Relaxed structures from a DFT study of B on Al's site next to a vacancy of Al in AlN (P63mc)

They can include metastable forms, forms that only their symmetry keeps from distorting, and reference structures, such as a clean host or a free molecule. Many lattices were held, and may come from another functional. Learned potentials proposed many of the starting structures, and made any amorphous part.

A supercell with the defect (78 Al, 1 B and 80 N atoms, net moment 3 μB), relaxed in HSE06:
159
Lattice="-12.4285 0 0 6.2142 -5.3817 9.9579 -1.5536 13.4542 0" pbc="T T T"
Al -12.422 1.739 0.005
Al -9.368 1.705 0.033
Al -6.172 1.802 0.029
Al -3.097 1.804 0.003
Al -10.876 4.465 0.001
Al -4.651 4.493 -0.001
Al -12.432 7.162 0
Al -6.217 7.163 -0.001
Al -7.78 9.842 0.027
Al -10.921 9.879 0.028
Al -4.657 9.87 0
Al -1.521 9.902 0.006
B -12.497 12.567 0.043
Al -6.168 12.586 0.026
Al -3.065 12.581 0.011
N -10.895 -0.892 1.689
N -4.642 -0.891 1.913
N -1.553 -0.891 1.903
N -9.328 1.787 1.91
N -6.198 1.804 1.915
N -3.105 1.798 1.905
N -0.006 1.79 1.9
N -10.875 4.481 1.902
N -7.772 4.477 1.898
N -4.658 4.488 1.9
N -1.552 4.482 1.902
N -9.326 7.18 1.896
N -6.215 7.169 1.899
N -3.103 7.178 1.896
N -0.002 7.169 1.901
N -10.88 9.863 1.902
N -7.767 9.855 1.908
N -4.659 9.865 1.899
N -1.552 9.866 1.899
N -7.756 -0.894 2.03
Al -10.881 0.872 2.441
Al -10.896 11.681 2.398
Al -1.539 11.672 2.436
Al -7.759 0.903 2.473
Al -4.654 0.899 2.507
Al -1.557 0.9 2.497
Al -9.324 3.581 2.492
Al -6.212 3.597 2.499
Al -3.108 3.591 2.495
Al 0.001 3.583 2.488
Al -10.874 6.276 2.49
Al -7.775 6.275 2.481
Al -4.656 6.28 2.485
Al -1.555 6.277 2.492
Al -9.324 8.973 2.498
Al -6.212 8.966 2.486
Al -3.106 8.971 2.489
Al -0.003 8.965 2.488
Al -7.758 11.657 2.472
Al -4.651 11.657 2.497
N -9.345 -1.786 4.34
N -6.202 -1.804 4.392
N -3.102 -1.801 4.397
N 0.011 -1.784 4.351
N -7.764 0.91 4.389
N -4.658 0.898 4.403
N -1.558 0.897 4.396
N 1.55 0.881 4.356
N -9.322 3.59 4.395
N -6.214 3.598 4.403
N -3.113 3.591 4.398
N 0 3.585 4.389
N -7.775 6.277 4.379
N -4.659 6.281 4.384
N -1.557 6.28 4.397
N 1.555 6.279 4.392
N -9.321 8.97 4.398
N -6.214 8.968 4.379
N -3.109 8.968 4.396
N 0 8.968 4.381
Al -7.772 -0.9 4.933
Al -4.658 -0.902 4.983
Al -1.548 -0.902 4.972
Al 1.554 -0.898 4.974
Al -9.325 1.789 4.964
Al -6.214 1.798 4.982
Al -3.108 1.797 4.99
Al 0.003 1.787 4.969
Al -7.771 4.493 4.99
Al -4.662 4.496 4.994
Al -1.553 4.481 4.978
Al 1.552 4.484 4.982
Al -9.319 7.174 4.987
Al -6.221 7.176 4.954
Al -3.114 7.172 4.985
Al 0.002 7.178 4.975
Al -7.76 9.861 4.986
Al -4.67 9.858 4.985
Al -1.549 9.874 4.957
Al 1.55 9.878 4.957
N -6.226 7.179 6.831
N -6.202 -3.604 6.896
N -3.126 -3.612 6.891
N 0.004 -3.587 6.858
N 3.109 -3.582 6.864
N -7.766 -0.904 6.856
N -4.658 -0.903 6.884
N -1.557 -0.91 6.881
N 1.553 -0.897 6.874
N -6.213 1.797 6.882
N -3.11 1.801 6.891
N -0.001 1.789 6.874
N 3.105 1.797 6.873
N -7.767 4.504 6.901
N -4.666 4.51 6.905
N -1.558 4.483 6.875
N 1.549 4.486 6.884
N -9.31 7.171 6.895
N -3.128 7.164 6.907
N 0.003 7.181 6.872
Al -3.102 8.961 7.446
Al -6.214 -1.804 7.461
Al -3.112 -1.817 7.473
Al 0.002 -1.799 7.47
Al 3.111 -1.791 7.46
Al -7.768 0.89 7.454
Al -4.662 0.892 7.469
Al -1.556 0.891 7.466
Al 1.555 0.899 7.466
Al -6.217 3.59 7.476
Al -3.114 3.602 7.473
Al -0.005 3.587 7.469
Al 3.109 3.595 7.469
Al -7.737 6.305 7.498
Al -4.708 6.316 7.487
Al -1.559 6.284 7.453
Al 1.557 6.282 7.472
Al -6.221 8.92 7.503
Al 0.003 8.975 7.46
Al 3.104 8.971 7.465
N -1.538 -4.303 9.317
N -1.364 6.186 9.319
N -4.683 -4.704 9.441
N 1.571 -4.475 9.366
N 4.654 -4.48 9.365
N -3.128 -1.851 9.376
N -6.203 -1.834 9.369
N 0.01 -1.787 9.369
N 3.112 -1.79 9.363
N -4.663 0.884 9.371
N -1.567 0.888 9.37
N 1.561 0.906 9.366
N 4.663 0.884 9.361
N -6.222 3.571 9.372
N -3.139 3.624 9.375
N -0.001 3.578 9.372
N 3.129 3.616 9.371
N -5.122 6.288 9.386
N 1.601 6.286 9.374
N -7.627 6.379 9.436
Al -1.568 -0.924 9.956
Al 4.67 -0.912 9.956
Al -3.121 1.8 9.955
Al 3.12 1.805 9.952

A supercell with the defect (78 Al, 1 B and 80 N atoms, net moment 1 μB), relaxed in HSE06:
159
Lattice="-12.4285 0 0 6.2142 -5.3817 9.9579 -1.5536 13.4542 0" pbc="T T T"
Al -12.423 1.739 0.005
Al -9.376 1.712 0.04
Al -6.167 1.808 0.037
Al -3.098 1.804 0.003
Al -10.878 4.466 0.001
Al -7.783 4.459 -0.001
Al -4.652 4.493 0
Al -12.434 7.16 0.001
Al -6.217 7.162 0.001
Al -7.779 9.83 0.035
Al -10.924 9.873 0.034
Al -4.656 9.869 0.002
Al -1.522 9.9 0.007
B -12.502 12.567 0.047
Al -6.157 12.589 0.035
Al -3.065 12.58 0.013
N -10.893 -0.894 1.687
N -4.643 -0.892 1.915
N -1.553 -0.893 1.904
N -9.327 1.785 1.913
N -6.2 1.803 1.918
N -3.107 1.796 1.905
N -0.006 1.788 1.9
N -10.875 4.48 1.901
N -7.772 4.477 1.899
N -4.659 4.487 1.901
N -1.552 4.481 1.902
N -9.326 7.181 1.896
N -6.216 7.17 1.9
N -3.103 7.177 1.898
N -0.002 7.17 1.903
N -10.88 9.865 1.904
N -7.768 9.857 1.91
N -4.659 9.865 1.901
N -1.552 9.865 1.901
N -7.753 -0.892 2.001
Al -10.879 0.869 2.442
Al -10.87 11.694 2.398
Al -1.535 11.672 2.436
Al -7.759 0.875 2.473
Al -4.657 0.898 2.51
Al -1.557 0.898 2.497
Al -9.323 3.579 2.493
Al -6.214 3.594 2.501
Al -3.109 3.589 2.494
Al 0.002 3.581 2.487
Al -10.874 6.276 2.489
Al -7.776 6.275 2.481
Al -4.658 6.28 2.485
Al -1.555 6.276 2.492
Al -9.324 8.976 2.5
Al -6.214 8.969 2.488
Al -3.106 8.97 2.49
Al -0.001 8.968 2.489
Al -7.781 11.671 2.473
Al -4.653 11.657 2.499
N -9.349 -1.789 4.346
N -6.198 -1.807 4.399
N -3.101 -1.8 4.398
N 0.011 -1.783 4.351
N -7.765 0.915 4.395
N -4.659 0.897 4.406
N -1.559 0.897 4.396
N 1.55 0.88 4.357
N -9.323 3.59 4.397
N -6.214 3.599 4.405
N -3.114 3.59 4.397
N 0.001 3.583 4.388
N -7.776 6.276 4.379
N -4.66 6.28 4.386
N -1.558 6.279 4.399
N 1.555 6.278 4.391
N -9.321 8.97 4.4
N -6.215 8.968 4.379
N -3.109 8.967 4.399
N 0 8.967 4.382
Al -7.772 -0.9 4.92
Al -4.66 -0.903 4.984
Al -1.548 -0.902 4.972
Al 1.555 -0.9 4.975
Al -9.324 1.788 4.964
Al -6.217 1.797 4.982
Al -3.109 1.796 4.99
Al 0.004 1.785 4.968
Al -7.772 4.492 4.991
Al -4.663 4.494 4.992
Al -1.553 4.478 4.974
Al 1.552 4.483 4.981
Al -9.319 7.174 4.987
Al -6.223 7.176 4.951
Al -3.115 7.172 4.984
Al 0.004 7.178 4.971
Al -7.76 9.863 4.987
Al -4.672 9.86 4.983
Al -1.547 9.876 4.955
Al 1.549 9.88 4.959
N -6.229 7.179 6.829
N -6.203 -3.605 6.899
N -3.129 -3.611 6.889
N 0.004 -3.586 6.856
N 3.108 -3.584 6.867
N -7.767 -0.905 6.854
N -4.657 -0.902 6.887
N -1.557 -0.91 6.881
N 1.552 -0.897 6.876
N -6.213 1.797 6.884
N -3.11 1.801 6.892
N -0.001 1.788 6.874
N 3.103 1.797 6.875
N -7.767 4.504 6.902
N -4.667 4.508 6.903
N -1.557 4.48 6.871
N 1.549 4.485 6.884
N -9.311 7.17 6.895
N -3.129 7.164 6.915
N 0.004 7.18 6.869
Al -1.555 6.28 7.434
Al -3.104 8.967 7.431
Al -6.215 -1.803 7.458
Al -3.114 -1.815 7.473
Al 0.002 -1.798 7.469
Al 3.112 -1.791 7.457
Al -7.769 0.888 7.451
Al -4.663 0.892 7.47
Al -1.557 0.891 7.467
Al 1.555 0.898 7.467
Al -6.218 3.588 7.476
Al -3.115 3.601 7.472
Al -0.004 3.585 7.467
Al 3.108 3.594 7.469
Al -7.739 6.304 7.497
Al -4.715 6.312 7.476
Al 1.558 6.281 7.471
Al -6.223 8.92 7.503
Al 0.003 8.974 7.459
Al 3.103 8.971 7.465
N -1.54 -4.275 9.304
N -1.338 6.169 9.304
N -4.681 -4.705 9.441
N 1.567 -4.477 9.366
N 4.653 -4.482 9.366
N -3.128 -1.85 9.375
N -6.203 -1.835 9.368
N 0.009 -1.786 9.37
N 3.11 -1.791 9.363
N -4.663 0.884 9.372
N -1.568 0.889 9.371
N 1.561 0.906 9.368
N 4.662 0.883 9.36
N -6.223 3.57 9.373
N -3.14 3.626 9.375
N 0 3.577 9.371
N 3.128 3.615 9.372
N -5.141 6.278 9.376
N 1.601 6.284 9.374
N -7.629 6.378 9.435
Al 4.67 -0.913 9.955
Al -3.122 1.8 9.956
Al 3.12 1.804 9.953
